Relaxed structures: Fm-3m Pb(111) on P63cm GdInO3(11-20)

12 cells of Pb(111) on 1 of GdInO3(11-20), with [01-1] along [1-100]; the film is strained by +4.0% and +1.2% in the plane and −2.9% along its normal. The learned potential PET-MAD placed the film on the substrate, for up to three pairs of terminations. DFT then relaxed up to 6 Å on each side of the interface, with the rest of the substrate held and the rest of the film rigid, and the same atoms of each slab alone.

The interface (36 Gd, 36 In, 108 O and 60 Pb atoms), relaxed in r2SCAN+rVV10:
240
Lattice="10.9525 0 0 0 12.2973 0 0 0 44.8" pbc="T T F"
O 0.003 7.527 6.757
O 3.769 7.412 6.941
O 7.191 7.411 6.94
O 3.524 11.443 6.901
O 7.435 11.443 6.903
In 3.654 9.431 7.017
In 7.307 9.431 7.019
In 0.005 9.548 7.011
O 0.003 11.552 7.047
O 1.835 2.772 7.942
O 9.123 2.772 7.943
Gd 1.866 0.413 8.006
Gd 9.09 0.413 8.006
O 5.478 3.892 7.975
Gd 5.479 6.188 7.975
Gd 1.792 6.724 8.005
Gd 9.167 6.723 8.005
O 1.825 9.138 8.043
O 9.137 9.137 8.043
O 5.479 9.775 8.049
Gd 5.478 12.138 8.053
O 0.003 5.42 8.713
In 0.002 3.266 8.813
In 3.65 3.323 8.819
In 7.306 3.324 8.819
O 3.878 1.168 8.861
O 7.076 1.169 8.861
O 3.415 5.459 8.992
O 7.542 5.459 8.992
O 0.002 1.105 9.124
O 5.477 7.318 9.861
O 2.017 11.567 9.946
O 8.938 11.568 9.945
O 1.647 7.374 10.126
O 9.309 7.374 10.127
In 5.478 9.425 10.106
In 1.832 9.492 10.095
In 9.124 9.492 10.095
O 5.479 11.514 10.232
O 3.65 2.997 11.003
O 7.303 2.997 11.003
O 0 3.683 10.993
Gd 0.001 6.076 11.042
Gd 3.638 6.527 11.045
Gd 7.316 6.528 11.045
Gd 0.001 0.019 11.052
Gd 3.659 0.497 11.05
Gd 7.295 0.497 11.05
O 3.647 9.078 11.056
O 7.309 9.077 11.055
O 0.001 9.889 11.053
O 5.476 5.388 11.889
O 1.672 1.216 11.984
O 9.28 1.216 11.984
In 1.826 3.312 12.073
In 5.476 3.312 12.072
In 9.126 3.312 12.073
O 5.476 1.216 12.249
O 1.984 5.388 12.165
O 8.968 5.388 12.165
O 0 7.364 12.95
O 3.492 11.536 13.035
O 7.461 11.536 13.035
In 0 9.46 13.128
In 3.65 9.46 13.126
In 7.303 9.46 13.126
O 3.804 7.364 13.215
O 7.149 7.364 13.215
O 0 11.536 13.31
Gd 1.825 0.435 14.181
Gd 9.127 0.435 14.181
O 1.825 2.973 14.181
O 9.127 2.973 14.181
O 5.476 3.688 14.181
Gd 5.476 6.125 14.181
Gd 1.825 6.583 14.181
Gd 9.127 6.583 14.181
O 1.825 9.122 14.181
O 9.127 9.122 14.181
O 5.476 9.837 14.181
Gd 5.476 12.274 14.181
O 3.804 1.216 15.146
O 7.149 1.216 15.146
O 0 5.388 15.051
In 0 3.312 15.233
In 3.65 3.312 15.235
In 7.303 3.312 15.235
O 3.492 5.388 15.326
O 7.461 5.388 15.326
O 0 1.216 15.411
O 5.476 7.364 16.112
O 1.984 11.536 16.197
O 8.968 11.536 16.197
In 1.826 9.46 16.288
In 5.476 9.46 16.289
In 9.126 9.46 16.288
O 1.672 7.364 16.377
O 9.28 7.364 16.377
O 5.476 11.536 16.472
Gd 3.651 0.435 17.342
Gd 7.302 0.435 17.342
O 3.651 2.973 17.342
O 7.302 2.973 17.342
O 0 3.688 17.342
Gd 0 6.125 17.342
Gd 3.651 6.583 17.342
Gd 7.302 6.583 17.342
O 3.651 9.122 17.342
O 7.302 9.122 17.342
O 0 9.837 17.342
Gd 0 12.274 17.342
O 5.476 5.388 18.212
O 1.672 1.216 18.308
O 9.28 1.216 18.308
In 1.826 3.312 18.397
In 5.476 3.312 18.395
In 9.126 3.312 18.397
O 1.984 5.388 18.488
O 8.968 5.388 18.488
O 5.476 1.216 18.573
O 0 7.364 19.273
In 3.65 9.46 19.449
In 7.303 9.46 19.449
O 3.492 11.536 19.358
O 7.461 11.536 19.358
O 3.804 7.364 19.538
O 7.149 7.364 19.538
In 0 9.46 19.451
O 0 11.535 19.614
Gd 1.834 0.411 20.475
Gd 9.119 0.411 20.475
O 1.831 2.956 20.506
O 9.122 2.956 20.506
O 5.476 3.701 20.51
Gd 5.476 6.13 20.478
Gd 1.823 6.625 20.48
Gd 9.13 6.625 20.48
O 1.827 9.138 20.519
O 9.126 9.138 20.519
O 5.476 9.821 20.52
Gd 5.476 12.229 20.479
O 3.817 1.223 21.447
O 7.135 1.223 21.447
O 0 5.357 21.354
In 0 3.267 21.553
In 3.646 3.333 21.574
In 7.306 3.333 21.574
O 3.482 5.418 21.64
O 7.471 5.418 21.64
O 0 1.158 21.712
O 5.476 7.371 22.375
O 2.037 11.518 22.49
O 8.916 11.518 22.49
O 1.617 7.369 22.665
O 9.335 7.369 22.665
In 5.476 9.446 22.701
In 1.828 9.452 22.695
In 9.124 9.452 22.695
O 5.476 11.524 22.768
Gd 0 5.99 23.528
Gd 3.669 0.518 23.554
Gd 7.284 0.518 23.554
O 0 3.582 23.64
Gd 3.632 6.577 23.568
Gd 7.32 6.577 23.568
Gd 0 12.265 23.575
O 3.651 2.964 23.655
O 7.301 2.964 23.655
O 0 9.909 23.732
O 3.65 9.016 23.757
O 7.302 9.016 23.758
O 5.476 5.498 24.493
O 1.706 1.052 24.648
O 9.246 1.052 24.648
O 1.961 5.435 24.659
O 8.991 5.435 24.659
O 5.476 1.106 24.825
In 1.823 3.252 24.865
In 9.129 3.252 24.865
In 5.476 3.356 24.868
Pb 3.634 9.332 26.211
Pb 7.319 9.332 26.212
Pb 0 9.427 26.195
Pb 5.477 0.021 26.899
Pb 1.795 0.081 26.881
Pb 9.157 0.082 26.881
Pb 1.849 6.357 26.877
Pb 5.477 6.392 26.87
Pb 9.105 6.357 26.877
Pb 0 3.172 27.403
Pb 3.647 3.225 27.404
Pb 7.305 3.223 27.404
Pb 5.477 8.389 29.734
Pb 5.476 2.001 29.844
Pb 3.651 5.37 29.84
Pb 7.306 5.37 29.84
Pb 1.817 8.385 29.754
Pb 9.137 8.385 29.754
Pb 3.633 11.347 29.824
Pb 7.32 11.348 29.824
Pb 0 11.361 29.817
Pb 1.826 2.033 29.894
Pb 9.127 2.033 29.895
Pb 0.002 5.344 29.854
Pb 0.001 1.076 32.566
Pb 3.652 1.076 32.566
Pb 7.303 1.076 32.566
Pb 1.827 4.15 32.566
Pb 5.477 4.15 32.566
Pb 9.128 4.15 32.566
Pb 0.001 7.224 32.566
Pb 3.652 7.224 32.566
Pb 7.303 7.224 32.566
Pb 1.827 10.299 32.566
Pb 5.477 10.299 32.566
Pb 9.128 10.299 32.566
Pb 1.818 0.081 35.42
Pb 5.469 0.081 35.42
Pb 9.12 0.081 35.42
Pb 3.644 3.156 35.42
Pb 7.294 3.156 35.42
Pb 10.945 3.156 35.42
Pb 1.818 6.23 35.42
Pb 5.469 6.23 35.42
Pb 9.12 6.23 35.42
Pb 3.644 9.304 35.42
Pb 7.294 9.304 35.42
Pb 10.945 9.304 35.42
Pb 1.823 2.156 38.086
Pb 5.473 2.156 38.086
Pb 9.124 2.156 38.086
Pb 3.648 5.23 38.086
Pb 7.299 5.23 38.086
Pb 10.95 5.23 38.086
Pb 1.823 8.304 38.086
Pb 5.473 8.304 38.086
Pb 9.124 8.304 38.086
Pb 3.648 11.379 38.086
Pb 7.299 11.379 38.086
Pb 10.95 11.379 38.086

The slab of P63cm GdInO3(11-20) alone (36 Gd, 36 In and 108 O atoms), relaxed in r2SCAN+rVV10:
180
Lattice="10.9525 0 0 0 12.2973 0 0 0 32" pbc="T T F"
O 0.003 7.527 6.996
O 3.524 11.443 7.139
O 7.435 11.443 7.142
O 3.769 7.412 7.18
O 7.191 7.411 7.179
In 0.005 9.548 7.25
In 3.654 9.431 7.256
In 7.307 9.431 7.258
O 0.003 11.552 7.286
Gd 1.866 0.413 8.245
Gd 9.09 0.413 8.245
O 1.835 2.772 8.18
O 9.123 2.772 8.182
O 5.478 3.892 8.214
Gd 5.479 6.188 8.214
Gd 1.792 6.724 8.244
Gd 9.167 6.723 8.244
O 1.825 9.138 8.281
O 9.137 9.137 8.282
O 5.479 9.775 8.288
Gd 5.478 12.138 8.292
O 0.003 5.42 8.952
O 3.878 1.168 9.1
O 7.076 1.169 9.099
In 0.002 3.266 9.052
In 3.65 3.323 9.058
In 7.306 3.324 9.058
O 3.415 5.459 9.231
O 7.542 5.459 9.23
O 0.002 1.105 9.363
O 5.477 7.318 10.1
O 2.017 11.567 10.185
O 8.938 11.568 10.184
In 5.478 9.425 10.344
In 1.832 9.492 10.334
In 9.124 9.492 10.334
O 1.647 7.374 10.365
O 9.309 7.374 10.366
O 5.479 11.514 10.471
O 3.65 2.997 11.242
O 7.303 2.997 11.242
O 0 3.683 11.232
Gd 0.001 0.019 11.291
Gd 3.659 0.497 11.289
Gd 7.295 0.497 11.289
Gd 0.001 6.076 11.281
Gd 3.638 6.527 11.284
Gd 7.316 6.528 11.284
O 3.647 9.078 11.295
O 7.309 9.077 11.294
O 0.001 9.889 11.292
O 5.476 5.388 12.128
O 1.672 1.216 12.223
O 9.28 1.216 12.223
In 1.826 3.312 12.312
In 5.476 3.312 12.31
In 9.126 3.312 12.312
O 1.984 5.388 12.403
O 8.968 5.388 12.403
O 5.476 1.216 12.488
O 0 7.364 13.189
O 3.492 11.536 13.274
O 7.461 11.536 13.274
In 0 9.46 13.366
In 3.65 9.46 13.365
In 7.303 9.46 13.365
O 3.804 7.364 13.454
O 7.149 7.364 13.454
O 0 11.536 13.549
Gd 1.825 0.435 14.419
Gd 9.127 0.435 14.419
O 1.825 2.973 14.419
O 9.127 2.973 14.419
O 5.476 3.688 14.419
Gd 5.476 6.125 14.419
Gd 1.825 6.583 14.419
Gd 9.127 6.583 14.419
O 1.825 9.122 14.419
O 9.127 9.122 14.419
O 5.476 9.837 14.419
Gd 5.476 12.274 14.419
O 0 5.388 15.29
O 3.804 1.216 15.385
O 7.149 1.216 15.385
In 0 3.312 15.472
In 3.65 3.312 15.474
In 7.303 3.312 15.474
O 0 1.216 15.65
O 3.492 5.388 15.565
O 7.461 5.388 15.565
O 5.476 7.364 16.35
O 1.984 11.536 16.435
O 8.968 11.536 16.435
In 1.826 9.46 16.526
In 5.476 9.46 16.528
In 9.126 9.46 16.526
O 1.672 7.364 16.615
O 9.28 7.364 16.615
O 5.476 11.536 16.711
Gd 3.651 0.435 17.581
Gd 7.302 0.435 17.581
O 3.651 2.973 17.581
O 7.302 2.973 17.581
O 0 3.688 17.581
Gd 0 6.125 17.581
Gd 3.651 6.583 17.581
Gd 7.302 6.583 17.581
O 3.651 9.122 17.581
O 7.302 9.122 17.581
O 0 9.837 17.581
Gd 0 12.274 17.581
O 1.672 1.216 18.547
O 9.28 1.216 18.547
O 5.476 5.388 18.451
In 1.826 3.312 18.635
In 5.476 3.312 18.634
In 9.126 3.312 18.635
O 1.984 5.388 18.727
O 8.968 5.388 18.727
O 5.476 1.216 18.811
O 0 7.364 19.512
O 3.492 11.536 19.597
O 7.461 11.536 19.597
In 0 9.46 19.69
In 3.65 9.46 19.688
In 7.303 9.46 19.688
O 3.804 7.364 19.777
O 7.149 7.364 19.777
O 0 11.534 19.856
Gd 1.835 0.381 20.739
Gd 9.117 0.381 20.739
O 1.831 2.93 20.719
O 9.122 2.93 20.719
O 5.476 3.724 20.722
Gd 5.476 6.154 20.737
Gd 1.822 6.647 20.738
Gd 9.131 6.647 20.738
Gd 5.476 12.218 20.742
O 1.826 9.155 20.774
O 9.126 9.155 20.774
O 5.476 9.815 20.784
O 0 5.354 21.578
O 3.829 1.232 21.687
O 7.123 1.232 21.687
In 0 3.27 21.692
In 3.644 3.34 21.706
In 7.308 3.34 21.706
O 3.463 5.412 21.868
O 7.489 5.412 21.868
O 0 1.169 21.95
O 5.476 7.267 22.674
O 2.059 11.593 22.801
O 8.893 11.593 22.801
O 1.599 7.327 22.94
O 9.354 7.327 22.94
In 5.476 9.418 22.975
In 1.828 9.47 22.968
In 9.124 9.47 22.968
O 5.476 11.556 23.08
Gd 3.686 0.561 23.825
Gd 7.266 0.561 23.825
O 3.656 3.004 23.77
O 7.295 3.004 23.77
O 0 3.596 23.76
Gd 0 5.983 23.778
Gd 3.616 6.561 23.835
Gd 7.336 6.561 23.835
O 0 10.017 23.829
Gd 0 0.03 23.862
O 3.644 8.933 23.861
O 7.307 8.933 23.861
In 1.828 3.276 24.806
In 9.124 3.276 24.806
In 5.476 3.393 24.812
O 5.476 5.393 24.777
O 1.71 1.261 24.887
O 9.242 1.261 24.887
O 1.957 5.283 24.93
O 8.995 5.283 24.93
O 5.476 1.376 25.079

The strained slab of Fm-3m Pb(111) alone (60 Pb atoms), relaxed in r2SCAN+rVV10:
60
Lattice="10.9525 0 0 0 12.2973 0 0 0 25.6" pbc="T T F"
Pb 1.819 0.041 7.357
Pb 5.469 0.041 7.356
Pb 9.118 0.042 7.357
Pb 3.643 3.125 7.357
Pb 7.295 3.125 7.357
Pb 10.945 3.126 7.356
Pb 1.817 6.189 7.356
Pb 5.469 6.189 7.357
Pb 9.121 6.189 7.356
Pb 3.643 9.274 7.356
Pb 7.293 9.274 7.357
Pb 10.945 9.273 7.356
Pb 1.819 2.15 9.984
Pb 9.121 2.15 9.984
Pb 5.47 2.15 9.984
Pb 3.644 5.228 9.987
Pb 7.296 5.228 9.987
Pb 10.946 5.227 9.987
Pb 1.82 8.298 9.984
Pb 5.47 8.298 9.984
Pb 9.121 8.299 9.984
Pb 3.645 11.376 9.987
Pb 7.295 11.376 9.987
Pb 10.946 11.376 9.986
Pb 0.003 1.191 12.787
Pb 3.654 1.191 12.787
Pb 7.305 1.191 12.787
Pb 1.829 4.265 12.787
Pb 5.479 4.265 12.787
Pb 9.13 4.265 12.787
Pb 0.003 7.339 12.787
Pb 3.654 7.339 12.787
Pb 7.305 7.339 12.787
Pb 1.829 10.414 12.787
Pb 5.479 10.414 12.787
Pb 9.13 10.414 12.787
Pb 1.82 0.196 15.641
Pb 5.471 0.196 15.641
Pb 9.122 0.196 15.641
Pb 3.646 3.271 15.641
Pb 7.296 3.271 15.641
Pb 10.947 3.271 15.641
Pb 1.82 6.345 15.641
Pb 5.471 6.345 15.641
Pb 9.122 6.345 15.641
Pb 3.646 9.419 15.641
Pb 7.296 9.419 15.641
Pb 10.947 9.419 15.641
Pb 1.825 2.271 18.307
Pb 5.476 2.271 18.307
Pb 9.126 2.271 18.307
Pb -0.001 5.345 18.307
Pb 3.65 5.345 18.307
Pb 7.301 5.345 18.307
Pb 1.825 8.419 18.307
Pb 5.476 8.419 18.307
Pb 9.126 8.419 18.307
Pb -0.001 11.493 18.307
Pb 3.65 11.493 18.307
Pb 7.301 11.493 18.307
